Relaxed structures from a DFT study of tris(N,N'-diisopropylformamidinato)indium adsorbed on bare Cu(111)

They can include metastable forms and reference structures, such as a clean host or a free molecule. Learned potentials proposed many of the starting structures, and made any amorphous part.

The free adsorbate (C21H45InN6), relaxed in r2SCAN+rVV10:
73
C21H45InN6
In 0.11 0 -0.103
C 1.491 -1.099 3.513
C 2.482 -0.968 2.358
C 3.313 0.302 2.497
N 1.775 -0.968 1.094
C 1.787 -2.015 0.296
N 0.962 -2.003 -0.726
C 0.955 -3.042 -1.733
C 1.309 -2.449 -3.094
C -0.412 -3.721 -1.771
H 1.999 -1.061 4.479
H 0.767 -0.282 3.467
H 0.942 -2.039 3.444
H 3.162 -1.834 2.382
H 3.856 0.314 3.445
H 4.033 0.386 1.682
H 2.659 1.176 2.468
H 2.459 -2.865 0.48
H 1.712 -3.797 -1.471
H 1.265 -3.206 -3.88
H 0.605 -1.649 -3.338
H 2.313 -2.021 -3.076
H -1.184 -2.981 -1.993
H -0.646 -4.175 -0.807
H -0.447 -4.495 -2.54
C -1.808 -2.898 1.977
C -2.576 -1.881 1.132
C -3.951 -1.599 1.727
N -1.768 -0.696 0.919
C -1.859 0.412 1.622
N -0.906 1.306 1.443
C -1.01 2.647 1.981
C -1.37 3.637 0.875
C 0.301 3.041 2.651
H -1.667 -2.511 2.989
H -2.346 -3.847 2.039
H -0.824 -3.08 1.542
H -2.728 -2.327 0.14
H -3.877 -1.252 2.761
H -4.486 -0.845 1.147
H -4.547 -2.513 1.733
H -2.682 0.606 2.319
H -1.809 2.664 2.738
H -1.406 4.661 1.256
H -0.62 3.586 0.081
H -2.34 3.393 0.439
H 0.243 4.049 3.065
H 1.11 3.019 1.917
H 0.551 2.347 3.456
C -3.025 1.752 -2.109
C -2.034 0.827 -2.813
C -2.636 -0.558 -3.007
N -0.808 0.72 -2.05
C 0.237 1.476 -2.302
N 1.207 1.478 -1.411
C 2.503 2.062 -1.691
C 3.539 0.961 -1.906
C 2.917 2.985 -0.551
H -2.607 2.754 -1.999
H -3.239 1.363 -1.11
H -3.963 1.824 -2.664
H -1.803 1.253 -3.802
H -3.575 -0.506 -3.561
H -1.948 -1.211 -3.546
H -2.838 -1.006 -2.03
H 0.305 2.079 -3.218
H 2.429 2.657 -2.614
H 4.532 1.38 -2.085
H 3.265 0.336 -2.757
H 3.583 0.323 -1.019
H 2.185 3.781 -0.41
H 2.986 2.414 0.377
H 3.892 3.437 -0.747

A slab (C21Cu108H45InN6), relaxed in r2SCAN+rVV10 with the first 54 atoms held:
181
Lattice="13.0813 0 0 -6.5407 11.3288 0 0 0 30" pbc="T T F"
Cu 2.907 0 5
Cu 7.267 0 5
Cu 11.628 0 5
Cu 0.727 1.259 5
Cu 5.087 1.259 5
Cu 9.448 1.259 5
Cu -1.454 2.518 5
Cu 2.907 2.518 5
Cu 7.267 2.518 5
Cu 0.727 3.776 5
Cu 5.087 3.776 5
Cu 9.448 3.776 5
Cu -1.454 5.035 5
Cu 2.907 5.035 5
Cu 7.267 5.035 5
Cu -3.634 6.294 5
Cu 0.727 6.294 5
Cu 5.087 6.294 5
Cu -1.454 7.553 5
Cu 2.907 7.553 5
Cu 7.267 7.553 5
Cu -3.634 8.811 5
Cu 0.727 8.811 5
Cu 5.087 8.811 5
Cu -5.814 10.07 5
Cu -1.454 10.07 5
Cu 2.907 10.07 5
Cu 1.454 0 7.056
Cu 5.814 0 7.056
Cu 10.174 0 7.056
Cu -0.727 1.259 7.056
Cu 3.634 1.259 7.056
Cu 7.994 1.259 7.056
Cu 1.454 2.518 7.056
Cu 5.814 2.518 7.056
Cu 10.174 2.518 7.056
Cu -0.727 3.776 7.056
Cu 3.634 3.776 7.056
Cu 7.994 3.776 7.056
Cu -2.907 5.035 7.056
Cu 1.454 5.035 7.056
Cu 5.814 5.035 7.056
Cu -0.727 6.294 7.056
Cu 3.634 6.294 7.056
Cu 7.994 6.294 7.056
Cu -2.907 7.553 7.056
Cu 1.454 7.553 7.056
Cu 5.814 7.553 7.056
Cu -5.087 8.811 7.056
Cu -0.727 8.811 7.056
Cu 3.634 8.811 7.056
Cu -2.907 10.07 7.056
Cu 1.454 10.07 7.056
Cu 5.814 10.07 7.056
Cu 2.172 1.244 9.098
Cu 6.534 1.243 9.102
Cu 10.895 1.243 9.102
Cu -0.006 2.504 9.1
Cu 4.354 2.502 9.101
Cu 8.715 2.498 9.096
Cu 2.173 3.766 9.098
Cu 6.535 3.759 9.098
Cu 10.895 3.763 9.098
Cu -0.004 5.024 9.097
Cu 4.351 5.025 9.096
Cu 8.712 5.021 9.102
Cu -2.189 6.28 9.101
Cu 2.173 6.284 9.099
Cu 6.532 6.28 9.101
Cu -0.005 7.54 9.099
Cu 4.352 7.541 9.102
Cu 8.713 7.537 9.102
Cu -2.19 8.797 9.098
Cu 2.172 8.798 9.102
Cu 6.53 8.8 9.098
Cu -4.371 10.055 9.095
Cu -0.008 10.055 9.1
Cu 4.352 10.057 9.102
Cu -2.187 11.315 9.103
Cu 2.175 11.314 9.1
Cu 6.533 11.315 9.1
Cu 0.713 1.236 11.141
Cu 5.081 1.237 11.134
Cu 9.438 1.232 11.145
Cu 2.884 2.5 11.124
Cu 7.267 2.5 11.138
Cu 11.621 2.493 11.137
Cu 9.439 3.741 11.123
Cu 0.715 3.757 11.141
Cu 5.076 3.771 11.121
Cu -1.454 5.011 11.126
Cu 2.894 5.022 11.138
Cu 7.245 5.012 11.138
Cu 0.717 6.276 11.142
Cu 5.071 6.277 11.143
Cu 9.434 6.274 11.133
Cu -1.459 7.537 11.133
Cu 2.894 7.533 11.146
Cu 7.248 7.537 11.132
Cu -3.647 8.797 11.136
Cu 0.717 8.791 11.148
Cu 5.075 8.792 11.145
Cu -1.462 10.044 11.137
Cu 2.897 10.046 11.144
Cu 7.254 10.048 11.145
Cu -3.652 11.304 11.131
Cu 0.724 11.3 11.137
Cu 5.078 11.305 11.142
H 5.287 1.552 13.033
H 9.303 5.939 13.027
H 3.05 2.319 13.699
H 9.78 0.335 13.949
H 4.251 3.617 13.87
H -1.615 5.157 13.855
H 5.207 8.014 13.9
H 10.24 3.879 13.997
H 7.069 6.993 13.962
H -2.821 11.272 14.011
C 5.052 1.633 14.143
H -2.319 7.584 14.05
H 4.19 5.785 14.171
C 9.449 5.874 14.153
H 10.761 1.763 14.289
C 3.931 2.648 14.261
C -2.532 4.857 14.371
H -3.997 8.01 14.394
H -1.167 10.817 14.404
C 4.605 0.242 14.582
H 7.383 0.38 14.569
C 7.096 6.077 14.563
C -3.216 7.273 14.597
C 10.357 0.846 14.726
N 8.22 5.401 14.729
N 6.221 2.131 14.813
H 3.734 8.125 14.846
C 7.315 1.407 14.949
C 4.751 7.727 14.852
H 11.195 0.199 14.999
C 4.709 6.214 15.046
N 6.024 5.6 15.153
H 3.64 2.779 15.305
H -2.309 4.761 15.437
H 4.352 0.24 15.645
N 8.32 1.962 15.589
H -2.995 7.288 15.667
H 5.31 8.203 15.664
C 9.489 1.161 15.943
In 7.149 3.844 16.031
H 2.879 6.189 16.204
C 3.914 5.852 16.293
H 9.142 0.205 16.365
H 3.918 4.774 16.454
H 10.646 2.843 16.633
C 10.276 1.891 17.019
H 8.086 7.214 17.056
H 3.915 1.933 17.198
H 4.362 6.323 17.172
H 11.131 1.297 17.343
H -2.866 5.718 17.288
H 6.09 0.556 17.371
H 9.644 2.104 17.883
N 6.188 3.178 18.006
N 7.834 4.711 18.005
C 7.982 7.147 18.14
C 3.988 2.137 18.268
C 6.095 0.773 18.442
C -3.047 5.701 18.364
H 6.921 7.233 18.381
H 3.527 3.107 18.461
C 8.539 5.813 18.633
H -4.569 7.989 18.593
C 5.449 2.135 18.696
C 6.975 3.983 18.683
H 7.132 0.768 18.781
H 3.423 1.369 18.799
H -2.651 4.764 18.758
H -2.502 6.532 18.817
H -0.986 11.306 18.959
H 8.377 5.752 19.721
H 5.492 2.338 19.777
H 6.921 4.043 19.779

A slab (C21Cu108H45InN6), relaxed in r2SCAN+rVV10 with the first 54 atoms held:
181
Lattice="13.0813 0 0 -6.5407 11.3288 0 0 0 30" pbc="T T F"
Cu 2.907 0 5
Cu 7.267 0 5
Cu 11.628 0 5
Cu 0.727 1.259 5
Cu 5.087 1.259 5
Cu 9.448 1.259 5
Cu -1.454 2.518 5
Cu 2.907 2.518 5
Cu 7.267 2.518 5
Cu 0.727 3.776 5
Cu 5.087 3.776 5
Cu 9.448 3.776 5
Cu -1.454 5.035 5
Cu 2.907 5.035 5
Cu 7.267 5.035 5
Cu -3.634 6.294 5
Cu 0.727 6.294 5
Cu 5.087 6.294 5
Cu -1.454 7.553 5
Cu 2.907 7.553 5
Cu 7.267 7.553 5
Cu -3.634 8.811 5
Cu 0.727 8.811 5
Cu 5.087 8.811 5
Cu -5.814 10.07 5
Cu -1.454 10.07 5
Cu 2.907 10.07 5
Cu 1.454 0 7.056
Cu 5.814 0 7.056
Cu 10.174 0 7.056
Cu -0.727 1.259 7.056
Cu 3.634 1.259 7.056
Cu 7.994 1.259 7.056
Cu 1.454 2.518 7.056
Cu 5.814 2.518 7.056
Cu 10.174 2.518 7.056
Cu -0.727 3.776 7.056
Cu 3.634 3.776 7.056
Cu 7.994 3.776 7.056
Cu -2.907 5.035 7.056
Cu 1.454 5.035 7.056
Cu 5.814 5.035 7.056
Cu -0.727 6.294 7.056
Cu 3.634 6.294 7.056
Cu 7.994 6.294 7.056
Cu -2.907 7.553 7.056
Cu 1.454 7.553 7.056
Cu 5.814 7.553 7.056
Cu -5.087 8.811 7.056
Cu -0.727 8.811 7.056
Cu 3.634 8.811 7.056
Cu -2.907 10.07 7.056
Cu 1.454 10.07 7.056
Cu 5.814 10.07 7.056
Cu 2.175 1.243 9.1
Cu 6.532 1.245 9.098
Cu 10.893 1.243 9.102
Cu -0.005 2.499 9.095
Cu 4.353 2.505 9.101
Cu 8.712 2.505 9.098
Cu 2.171 3.759 9.096
Cu 6.532 3.767 9.097
Cu 10.893 3.761 9.097
Cu -0.01 5.017 9.095
Cu 4.354 5.023 9.099
Cu 8.711 5.026 9.098
Cu -2.189 6.28 9.101
Cu 2.172 6.281 9.1
Cu 6.536 6.284 9.097
Cu -0.011 7.539 9.1
Cu 4.352 7.54 9.104
Cu 8.713 7.541 9.102
Cu -2.19 8.799 9.101
Cu 2.171 8.794 9.104
Cu 6.535 8.799 9.103
Cu -4.369 10.056 9.104
Cu -0.012 10.057 9.096
Cu 4.352 10.055 9.103
Cu -2.189 11.315 9.102
Cu 2.172 11.316 9.103
Cu 6.535 11.313 9.101
Cu 0.718 1.236 11.141
Cu 5.073 1.238 11.141
Cu 9.434 1.244 11.13
Cu 2.895 2.492 11.141
Cu 7.243 2.502 11.126
Cu 11.626 2.503 11.126
Cu 0.716 3.752 11.136
Cu 5.076 3.754 11.143
Cu 9.436 3.77 11.124
Cu -1.469 5.015 11.139
Cu 2.897 5 11.121
Cu 7.255 5.017 11.141
Cu 0.701 6.267 11.121
Cu 5.087 6.27 11.132
Cu 9.434 6.278 11.145
Cu -1.473 7.535 11.142
Cu 2.898 7.528 11.139
Cu 7.256 7.532 11.146
Cu -3.647 8.791 11.147
Cu 0.705 8.799 11.13
Cu 5.082 8.793 11.146
Cu -1.47 10.047 11.146
Cu 2.896 10.048 11.14
Cu -3.647 11.307 11.144
Cu 0.706 11.306 11.135
Cu 5.084 11.302 11.134
Cu 7.259 10.048 11.152
H 9.434 1.421 13.03
H 2.841 7.265 13.06
H 0.702 6.207 13.643
H 4.948 0.46 13.854
H 7.023 0.813 13.875
H 11.55 2.295 13.906
H 9.433 3.684 13.915
H 2.808 4.933 13.855
H 0.664 7.951 13.979
H 11.443 0.536 14.133
H -0.914 9.428 14.102
C 9.541 1.539 14.156
H 7.867 2.933 14.233
C 2.62 7.061 14.158
H 4.336 5.708 14.259
C 1.11 7 14.28
H 7.018 9.199 14.345
C 11.027 1.497 14.442
C 8.93 2.896 14.487
C 3.264 5.715 14.471
C 7.605 0.181 14.555
H -6.287 10.914 14.705
H -2.827 10.874 14.698
N 8.885 0.427 14.783
H 5.17 7.659 14.774
C -1.802 11.245 14.781
N 3.12 8.156 14.935
C -0.846 10.075 14.997
C 4.409 8.355 15.146
C 7.057 9.947 15.141
N 0.541 10.48 15.177
H 0.815 6.791 15.311
H 11.211 1.623 15.512
H 3.113 5.459 15.524
H -4.993 10.004 15.499
H 4.794 0.619 15.618
H 9.039 3.116 15.552
N 4.737 9.416 15.846
H -2.265 8.841 16.069
C -1.263 9.252 16.207
In 2.544 9.971 16.157
C 6.115 9.594 16.292
H -0.568 8.428 16.373
H 6.465 8.649 16.736
H 12.355 0.289 16.972
H 7.444 1.753 17.032
H -1.26 9.878 17.104
H 1.646 6.351 17.221
H 9.998 2.088 17.366
C 6.143 10.659 17.377
H 4.085 6.966 17.645
H -5.928 10.782 17.773
C 7.354 1.649 18.115
N 2.208 8.849 18.121
N 2.365 11.092 18.104
H 5.472 10.394 18.196
H 6.508 0.99 18.32
C 1.425 6.539 18.273
C 9.828 1.991 18.44
H 0.391 6.877 18.35
H 7.143 2.633 18.542
C 8.644 1.064 18.687
C 3.833 7.113 18.698
H 9.642 2.987 18.848
H 1.528 5.597 18.814
C 2.384 7.588 18.818
C 2.205 9.981 18.79
H 10.737 1.59 18.89
H 4.52 7.856 19.108
H 3.984 6.168 19.226
H 8.518 0.94 19.774
H 2.16 7.745 19.885
H 2.079 10 19.882

A slab (C21Cu108H45InN6), relaxed in r2SCAN+rVV10 with the first 54 atoms held:
181
Lattice="13.0813 0 0 -6.5407 11.3288 0 0 0 30" pbc="T T F"
Cu 2.907 0 5
Cu 7.267 0 5
Cu 11.628 0 5
Cu 0.727 1.259 5
Cu 5.087 1.259 5
Cu 9.448 1.259 5
Cu -1.454 2.518 5
Cu 2.907 2.518 5
Cu 7.267 2.518 5
Cu 0.727 3.776 5
Cu 5.087 3.776 5
Cu 9.448 3.776 5
Cu -1.454 5.035 5
Cu 2.907 5.035 5
Cu 7.267 5.035 5
Cu -3.634 6.294 5
Cu 0.727 6.294 5
Cu 5.087 6.294 5
Cu -1.454 7.553 5
Cu 2.907 7.553 5
Cu 7.267 7.553 5
Cu -3.634 8.811 5
Cu 0.727 8.811 5
Cu 5.087 8.811 5
Cu -5.814 10.07 5
Cu -1.454 10.07 5
Cu 2.907 10.07 5
Cu 1.454 0 7.056
Cu 5.814 0 7.056
Cu 10.174 0 7.056
Cu -0.727 1.259 7.056
Cu 3.634 1.259 7.056
Cu 7.994 1.259 7.056
Cu 1.454 2.518 7.056
Cu 5.814 2.518 7.056
Cu 10.174 2.518 7.056
Cu -0.727 3.776 7.056
Cu 3.634 3.776 7.056
Cu 7.994 3.776 7.056
Cu -2.907 5.035 7.056
Cu 1.454 5.035 7.056
Cu 5.814 5.035 7.056
Cu -0.727 6.294 7.056
Cu 3.634 6.294 7.056
Cu 7.994 6.294 7.056
Cu -2.907 7.553 7.056
Cu 1.454 7.553 7.056
Cu 5.814 7.553 7.056
Cu -5.087 8.811 7.056
Cu -0.727 8.811 7.056
Cu 3.634 8.811 7.056
Cu -2.907 10.07 7.056
Cu 1.454 10.07 7.056
Cu 5.814 10.07 7.056
Cu 2.176 1.245 9.1
Cu 6.532 1.248 9.102
Cu 10.895 1.246 9.105
Cu -0.005 2.502 9.1
Cu 4.355 2.504 9.1
Cu 8.71 2.502 9.104
Cu 2.177 3.762 9.095
Cu 6.533 3.765 9.102
Cu 10.897 3.761 9.098
Cu -0.008 5.02 9.094
Cu 4.353 5.024 9.097
Cu 8.712 5.025 9.096
Cu -2.191 6.283 9.095
Cu 2.172 6.278 9.096
Cu 6.533 6.285 9.097
Cu -0.01 7.538 9.098
Cu 4.354 7.541 9.098
Cu 8.713 7.542 9.1
Cu -2.19 8.798 9.1
Cu 2.172 8.8 9.106
Cu 6.536 8.8 9.098
Cu -4.368 10.057 9.102
Cu -0.01 10.056 9.098
Cu 4.35 10.056 9.104
Cu -2.189 11.315 9.099
Cu 2.173 11.31 9.105
Cu 6.534 11.315 9.101
Cu 0.725 1.234 11.136
Cu 5.067 1.236 11.138
Cu 9.435 1.233 11.136
Cu 2.895 2.497 11.141
Cu 7.246 2.502 11.144
Cu 11.624 2.5 11.136
Cu 0.726 3.762 11.125
Cu 5.066 3.761 11.134
Cu 9.434 3.764 11.118
Cu -1.464 5.028 11.125
Cu 2.896 5.012 11.14
Cu 7.255 5.027 11.133
Cu 0.714 6.273 11.133
Cu 5.079 6.273 11.136
Cu 9.435 6.277 11.14
Cu -1.47 7.534 11.14
Cu 2.897 7.522 11.124
Cu 7.257 7.535 11.145
Cu -3.646 8.791 11.144
Cu 0.705 8.788 11.13
Cu 5.084 8.788 11.134
Cu 7.257 10.048 11.145
Cu -1.47 10.051 11.139
Cu -3.646 11.306 11.144
Cu 0.71 11.308 11.132
Cu 5.081 11.304 11.14
Cu 2.899 10.046 11.161
H -1.285 2.698 13.121
H 7.082 2.745 13.186
H 2.913 9.701 13.297
H 9.433 3.517 13.497
H 0.714 8.711 13.623
H 2.706 7.256 13.685
H 0.01 4.54 14.07
H 0.838 2.141 14.199
C -1.224 2.772 14.245
H -1.717 4.889 14.212
H 4.296 7.849 14.152
H 6.1 0.793 14.297
C 7.071 2.725 14.313
C 9.463 2.751 14.291
H 5.863 4.52 14.345
C 2.673 9.31 14.327
H -0.325 0.813 14.391
H 4.989 2.164 14.393
H 7.602 4.829 14.444
C 3.233 7.895 14.402
C 1.158 9.297 14.438
H 0.761 10.313 14.382
C -0.917 4.23 14.563
C -0.101 1.845 14.672
C 5.957 1.786 14.729
N 8.35 2.221 14.76
N 10.6 2.324 14.791
C 6.805 4.155 14.768
N 3.214 10.221 15.3
H 3.083 7.474 15.401
H 0.847 8.851 15.387
H -0.804 4.37 15.641
H 5.942 1.689 15.818
H 0.027 1.885 15.758
H 4.942 9.115 15.801
H 6.742 4.195 15.859
C 4.355 10.023 15.943
H -5.824 10.141 16.14
In 9.497 0.936 16.235
H -0.43 10.444 16.701
H 9.887 4.565 16.755
N 4.727 10.98 16.758
H 6.632 8.908 17.249
C 6.964 9.946 17.173
H -0.224 0.595 17.634
H 1.709 9.226 17.632
C 5.881 10.916 17.633
H 5.314 0.307 17.731
H -1.171 3.229 17.697
C -0.654 10.707 17.736
C 9.541 4.687 17.785
H 8.453 4.763 17.767
H -5.234 10.053 17.805
N 8.028 0.547 17.916
N 9.469 2.263 18.053
H -3.131 5.62 18.18
H -1.277 9.919 18.164
C 0.639 10.871 18.528
C 8.514 1.556 18.611
C 9.985 3.488 18.622
C 1.395 9.547 18.629
C -1.575 3.408 18.697
H -1.146 4.335 19.082
H 0.769 8.766 19.066
H 5.022 9.602 19.119
C 5.431 10.614 19.062
H 2.292 9.663 19.24
H -1.262 2.583 19.34
H 4.651 11.315 19.367
H 0.383 11.202 19.546
H 8.142 1.787 19.619
H 9.586 3.605 19.641
H 6.266 10.691 19.762

A slab (C21Cu108H45InN6), relaxed in r2SCAN+rVV10 with the first 54 atoms held:
181
Lattice="13.0813 0 0 -6.5407 11.3288 0 0 0 30" pbc="T T F"
Cu 2.907 0 5
Cu 7.267 0 5
Cu 11.628 0 5
Cu 0.727 1.259 5
Cu 5.087 1.259 5
Cu 9.448 1.259 5
Cu -1.454 2.518 5
Cu 2.907 2.518 5
Cu 7.267 2.518 5
Cu 0.727 3.776 5
Cu 5.087 3.776 5
Cu 9.448 3.776 5
Cu -1.454 5.035 5
Cu 2.907 5.035 5
Cu 7.267 5.035 5
Cu -3.634 6.294 5
Cu 0.727 6.294 5
Cu 5.087 6.294 5
Cu -1.454 7.553 5
Cu 2.907 7.553 5
Cu 7.267 7.553 5
Cu -3.634 8.811 5
Cu 0.727 8.811 5
Cu 5.087 8.811 5
Cu -5.814 10.07 5
Cu -1.454 10.07 5
Cu 2.907 10.07 5
Cu 1.454 0 7.056
Cu 5.814 0 7.056
Cu 10.174 0 7.056
Cu -0.727 1.259 7.056
Cu 3.634 1.259 7.056
Cu 7.994 1.259 7.056
Cu 1.454 2.518 7.056
Cu 5.814 2.518 7.056
Cu 10.174 2.518 7.056
Cu -0.727 3.776 7.056
Cu 3.634 3.776 7.056
Cu 7.994 3.776 7.056
Cu -2.907 5.035 7.056
Cu 1.454 5.035 7.056
Cu 5.814 5.035 7.056
Cu -0.727 6.294 7.056
Cu 3.634 6.294 7.056
Cu 7.994 6.294 7.056
Cu -2.907 7.553 7.056
Cu 1.454 7.553 7.056
Cu 5.814 7.553 7.056
Cu -5.087 8.811 7.056
Cu -0.727 8.811 7.056
Cu 3.634 8.811 7.056
Cu -2.907 10.07 7.056
Cu 1.454 10.07 7.056
Cu 5.814 10.07 7.056
Cu 2.172 1.249 9.098
Cu 6.532 1.246 9.098
Cu 10.892 1.243 9.096
Cu -0.008 2.505 9.099
Cu 4.353 2.505 9.101
Cu 8.71 2.501 9.096
Cu 2.175 3.763 9.098
Cu 6.532 3.761 9.101
Cu 10.893 3.762 9.102
Cu -0.008 5.02 9.102
Cu 4.355 5.021 9.101
Cu 8.711 5.018 9.095
Cu -2.185 6.278 9.103
Cu 2.177 6.28 9.099
Cu 6.534 6.278 9.098
Cu -0.002 7.541 9.102
Cu 4.355 7.538 9.101
Cu 8.713 7.542 9.099
Cu -2.189 8.8 9.103
Cu 2.172 8.797 9.106
Cu 6.535 8.799 9.098
Cu -4.368 10.059 9.103
Cu -0.005 10.056 9.101
Cu 4.355 10.057 9.098
Cu -2.187 11.317 9.1
Cu 2.171 11.315 9.097
Cu 6.533 11.318 9.097
Cu 0.716 1.237 11.142
Cu 5.078 1.243 11.14
Cu 9.436 1.241 11.135
Cu 2.899 2.498 11.142
Cu 7.254 2.497 11.143
Cu 11.618 2.485 11.13
Cu 0.725 3.748 11.135
Cu 5.077 3.756 11.143
Cu 9.428 3.75 11.131
Cu -1.46 5.005 11.143
Cu 2.899 5.011 11.138
Cu 7.254 5.013 11.141
Cu 0.723 6.274 11.131
Cu 5.078 6.27 11.14
Cu 9.43 6.267 11.118
Cu -1.455 7.536 11.128
Cu 2.902 7.53 11.137
Cu 7.248 7.53 11.135
Cu -3.648 8.792 11.139
Cu 5.079 8.792 11.136
Cu -1.46 10.057 11.134
Cu 2.901 10.057 11.128
Cu 7.25 10.054 11.136
Cu -3.647 11.318 11.132
Cu 0.715 11.316 11.135
Cu 5.078 11.309 11.14
Cu 0.715 8.796 11.158
H -1.348 4.833 13.154
H -3.626 8.764 13.218
H -3.057 6.546 13.437
H 0.887 8.978 13.534
H 2.991 7.726 13.576
H 3.037 10.196 13.661
H -1.981 10.419 14.016
H -3.611 11.126 14.02
H 10.707 2.826 14.08
H 0.124 3.174 14.258
H 9.605 4.194 14.306
C -1.37 4.732 14.279
C -2.484 6.841 14.335
C -3.567 8.979 14.318
H 7.446 9.614 14.336
H 0.79 4.81 14.385
H 1.729 6.829 14.441
H 1.732 11.144 14.369
C 2.345 7.73 14.464
C 1.472 8.976 14.488
C 2.326 10.235 14.494
C -2.971 10.367 14.48
C 10.57 3.777 14.606
C -0.031 4.162 14.699
H 7.679 7.896 14.707
N -1.556 6.051 14.835
N -2.691 7.998 14.916
C -4.99 8.897 14.854
H 2.986 7.696 15.35
H 2.905 10.312 15.419
H -2.86 10.596 15.541
N 0.539 8.878 15.587
H 10.544 3.582 15.681
H 0 4.074 15.787
H -5.006 9.126 15.924
C 0.258 9.866 16.418
H 0.805 10.813 16.405
In -1.064 7.564 16.464
H 2.291 5.856 16.69
H 8.696 6.071 16.656
H 1.73 4.26 17.196
N -0.709 9.658 17.282
H 4.004 0.395 17.353
H 9.258 4.561 17.38
C 2.157 5.198 17.551
C 8.754 5.505 17.589
H 7.738 5.291 17.927
H 3.141 4.99 17.977
N -0.017 6.238 17.982
N -2.228 6.626 18.149
H -4.385 8.219 18.083
H -3.118 10.312 18.249
H 6.259 0.112 18.273
C -2.402 11.137 18.262
H 2.085 7.853 18.406
C -0.979 10.594 18.358
C 1.255 5.867 18.58
C -1.15 6.04 18.622
C -3.557 6.311 18.633
C -4.302 7.595 18.977
H 3.91 0.446 19.118
C 1.936 7.095 19.182
H 7.771 7.38 19.336
H 1.06 5.149 19.393
H -1.194 5.408 19.521
H 9.619 5.703 19.546
H 2.909 6.839 19.607
H -3.773 8.165 19.742
C -0.746 9.912 19.703
H -1.372 9.018 19.775
H 0.295 9.605 19.804
H 1.317 7.531 19.967
H -0.995 10.58 20.53

The free adsorbate (C21H45InN6), relaxed in r2SCAN+rVV10:
73
C21H45InN6
In -0.01 -0.053 0.038
C 1.062 3.358 1.928
C 1.599 2.021 2.436
C 3.059 1.837 2.04
N 0.801 0.929 1.915
C -0.065 0.283 2.665
N -0.909 -0.522 2.055
C -1.697 -1.495 2.784
C -1.137 -2.898 2.557
C -3.156 -1.417 2.351
H 1.676 4.19 2.28
H 1.061 3.362 0.835
H 0.037 3.512 2.268
H 1.532 2.016 3.535
H 3.664 2.686 2.364
H 3.47 0.927 2.479
H 3.138 1.754 0.953
H -0.083 0.409 3.756
H -1.636 -1.264 3.859
H -1.718 -3.649 3.097
H -1.167 -3.135 1.491
H -0.097 -2.958 2.886
H -3.233 -1.626 1.282
H -3.562 -0.421 2.535
H -3.765 -2.148 2.887
C -3.831 1.327 -0.659
C -2.658 2.292 -0.54
C -2.67 2.992 0.817
N -1.407 1.585 -0.726
C -0.481 2.02 -1.549
N 0.678 1.393 -1.543
C 1.721 1.728 -2.498
C 2.704 0.57 -2.569
C 2.433 3.026 -2.118
H -3.741 0.543 0.097
H -4.779 1.845 -0.504
H -3.85 0.854 -1.642
H -2.752 3.057 -1.326
H -2.506 2.256 1.609
H -1.875 3.735 0.874
H -3.627 3.489 0.996
H -0.673 2.866 -2.223
H 1.272 1.861 -3.494
H 2.196 -0.355 -2.847
H 3.497 0.772 -3.291
H 3.16 0.415 -1.588
H 3.201 3.28 -2.852
H 2.91 2.919 -1.142
H 1.729 3.858 -2.059
C -1.722 -1.192 -3.394
C -1.648 -2.222 -2.269
C -3.02 -2.451 -1.644
N -0.7 -1.781 -1.265
C 0.397 -2.456 -1.011
N 1.286 -1.895 -0.219
C 2.437 -2.653 0.253
C 3.105 -1.877 1.375
C 3.431 -2.934 -0.874
H -2.029 -0.227 -2.986
H -2.441 -1.494 -4.159
H -0.745 -1.062 -3.863
H -1.295 -3.175 -2.692
H -3.744 -2.776 -2.395
H -2.966 -3.21 -0.862
H -3.383 -1.525 -1.197
H 0.555 -3.455 -1.44
H 2.095 -3.617 0.66
H 3.948 -2.434 1.788
H 2.395 -1.66 2.175
H 3.474 -0.923 0.992
H 2.964 -3.487 -1.69
H 3.812 -1.994 -1.278
H 4.277 -3.521 -0.508
